Relaxed structures: P63/mmc Co(10-10) on P6/mmm ThNi2(10-11)

4 cells of Co(10-10) on 2 of ThNi2(10-11), with [0001] along [1-210]; the film is strained by +4.4% and +1.6% in the plane and −3.3% along its normal. The learned potential PET-MAD placed the film on the substrate, for up to three pairs of terminations. DFT then relaxed up to 6 Å on each side of the interface, with the rest of the substrate held and the rest of the film rigid, and the same atoms of each slab alone.

The interface (48 Co, 20 Ni and 10 Th atoms), relaxed in r2SCAN+rVV10:
78
Lattice="4.0658 0 0 0 10.3007 0 0 0 38.4" pbc="T T F"
Ni 2.05 2.446 7.64
Ni 0.017 7.597 7.64
Th 0.025 0.501 7.67
Th 2.058 5.652 7.67
Ni 0.015 3.555 8.051
Ni 2.048 8.705 8.051
Ni 2.063 0.193 9.61
Ni 0.03 5.343 9.61
Th 2.047 3.135 10.27
Th 0.015 8.285 10.27
Ni 0.03 0.904 10.609
Ni 2.062 6.055 10.609
Ni 0 2.51 12.31
Ni 2.033 7.66 12.31
Th 2.033 0.336 12.738
Th 0 5.486 12.738
Ni 2.033 3.312 13.167
Ni 0 8.463 13.167
Ni 2.052 4.998 14.796
Ni 4.008 10.149 14.793
Th 0.026 2.778 15.319
Th 1.97 7.926 15.317
Ni 1.963 0.75 15.715
Ni 0.031 5.897 15.716
Ni 1.973 2.093 17.702
Th 2.178 5.078 17.691
Ni 0 7.257 17.688
Th 3.874 10.226 17.679
Ni 4.01 3.029 18.153
Ni 2.027 8.19 18.161
Co 0.946 1.436 19.929
Co 0.991 6.583 19.925
Co 0.979 4.002 20.027
Co 0.957 9.144 20.032
Co 2.953 2.684 20.276
Co 3.053 7.826 20.286
Co 2.942 0.155 20.374
Co 3.06 5.309 20.389
Co 0.951 0.164 21.981
Co 0.962 2.703 21.978
Co 0.992 5.315 21.983
Co 0.982 7.848 21.98
Co 2.987 1.444 22.432
Co 3.003 3.988 22.407
Co 3.023 6.594 22.443
Co 3.006 9.14 22.403
Co 0.987 1.426 24.003
Co 0.965 4 23.993
Co 0.958 6.577 24.006
Co 0.98 9.151 23.992
Co 3.002 0.135 24.535
Co 3.007 2.717 24.542
Co 3.008 5.284 24.537
Co 3.003 7.872 24.543
Co 0.973 0.138 26.007
Co 0.973 2.713 26.007
Co 0.973 5.288 26.007
Co 0.973 7.863 26.007
Co 3.005 1.425 26.695
Co 3.005 4 26.695
Co 3.005 6.576 26.695
Co 3.005 9.151 26.695
Co 0.973 1.425 28.072
Co 0.973 4 28.072
Co 0.973 6.576 28.072
Co 0.973 9.151 28.072
Co 3.005 0.138 28.761
Co 3.005 2.713 28.761
Co 3.005 5.288 28.761
Co 3.005 7.863 28.761
Co 0.973 0.138 30.138
Co 0.973 2.713 30.138
Co 0.973 5.288 30.138
Co 0.973 7.863 30.138
Co 3.005 1.425 30.826
Co 3.005 4 30.826
Co 3.005 6.576 30.826
Co 3.005 9.151 30.826

The slab of P6/mmm ThNi2(10-11) alone (20 Ni and 10 Th atoms), relaxed in r2SCAN+rVV10:
30
Lattice="4.0658 0 0 0 10.3007 0 0 0 24" pbc="T T F"
Th 0.025 0.501 6.925
Ni 2.05 2.446 6.895
Th 2.058 5.652 6.925
Ni 0.017 7.597 6.895
Ni 0.015 3.555 7.306
Ni 2.048 8.705 7.306
Ni 2.063 0.193 8.865
Ni 0.03 5.343 8.865
Th 2.047 3.135 9.524
Th 0.015 8.285 9.524
Ni 0.03 0.904 9.864
Ni 2.062 6.055 9.864
Ni 0 2.51 11.565
Ni 2.033 7.66 11.565
Th 2.033 0.336 11.993
Th 0 5.486 11.993
Ni 2.033 3.312 12.421
Ni 0 8.463 12.421
Ni 2.017 4.957 14.104
Ni 4.056 10.107 14.104
Th 4.051 2.737 14.552
Th 2.024 7.887 14.552
Ni 2.024 0.463 15.137
Ni 4.049 5.612 15.138
Ni 2.005 2.267 16.718
Ni 4.063 7.417 16.718
Th 4.055 0.152 17.078
Ni 4.038 3.411 17.143
Th 2.014 5.302 17.078
Ni 2.03 8.561 17.144

The strained slab of P63/mmc Co(10-10) alone (48 Co atoms), relaxed in r2SCAN+rVV10:
48
Lattice="4.0658 0 0 0 10.3007 0 0 0 25.6" pbc="T T F"
Co 0.971 1.43 7.428
Co 0.971 4.005 7.428
Co 0.971 6.58 7.428
Co 0.971 9.156 7.428
Co 3.003 0.142 7.882
Co 3.003 2.718 7.882
Co 3.003 5.293 7.882
Co 3.003 7.868 7.882
Co 0.97 0.142 9.395
Co 0.97 2.718 9.395
Co 0.97 5.293 9.395
Co 0.97 7.868 9.395
Co 3.003 1.43 9.943
Co 3.003 4.005 9.943
Co 3.003 6.58 9.943
Co 3.003 9.155 9.943
Co 0.971 1.43 11.458
Co 0.971 4.005 11.458
Co 0.971 6.58 11.458
Co 0.971 9.155 11.458
Co 3.003 0.142 12.051
Co 3.003 2.717 12.051
Co 3.003 5.293 12.051
Co 3.003 7.868 12.051
Co 0.971 0.142 13.489
Co 0.971 2.717 13.489
Co 0.971 5.293 13.489
Co 0.971 7.868 13.489
Co 3.004 1.43 14.177
Co 3.004 4.005 14.177
Co 3.004 6.58 14.177
Co 3.004 9.155 14.177
Co 0.971 1.43 15.554
Co 0.971 4.005 15.554
Co 0.971 6.58 15.554
Co 0.971 9.155 15.554
Co 3.004 0.142 16.242
Co 3.004 2.717 16.242
Co 3.004 5.293 16.242
Co 3.004 7.868 16.242
Co 0.971 0.142 17.619
Co 0.971 2.717 17.619
Co 0.971 5.293 17.619
Co 0.971 7.868 17.619
Co 3.004 1.43 18.308
Co 3.004 4.005 18.308
Co 3.004 6.58 18.308
Co 3.004 9.155 18.308
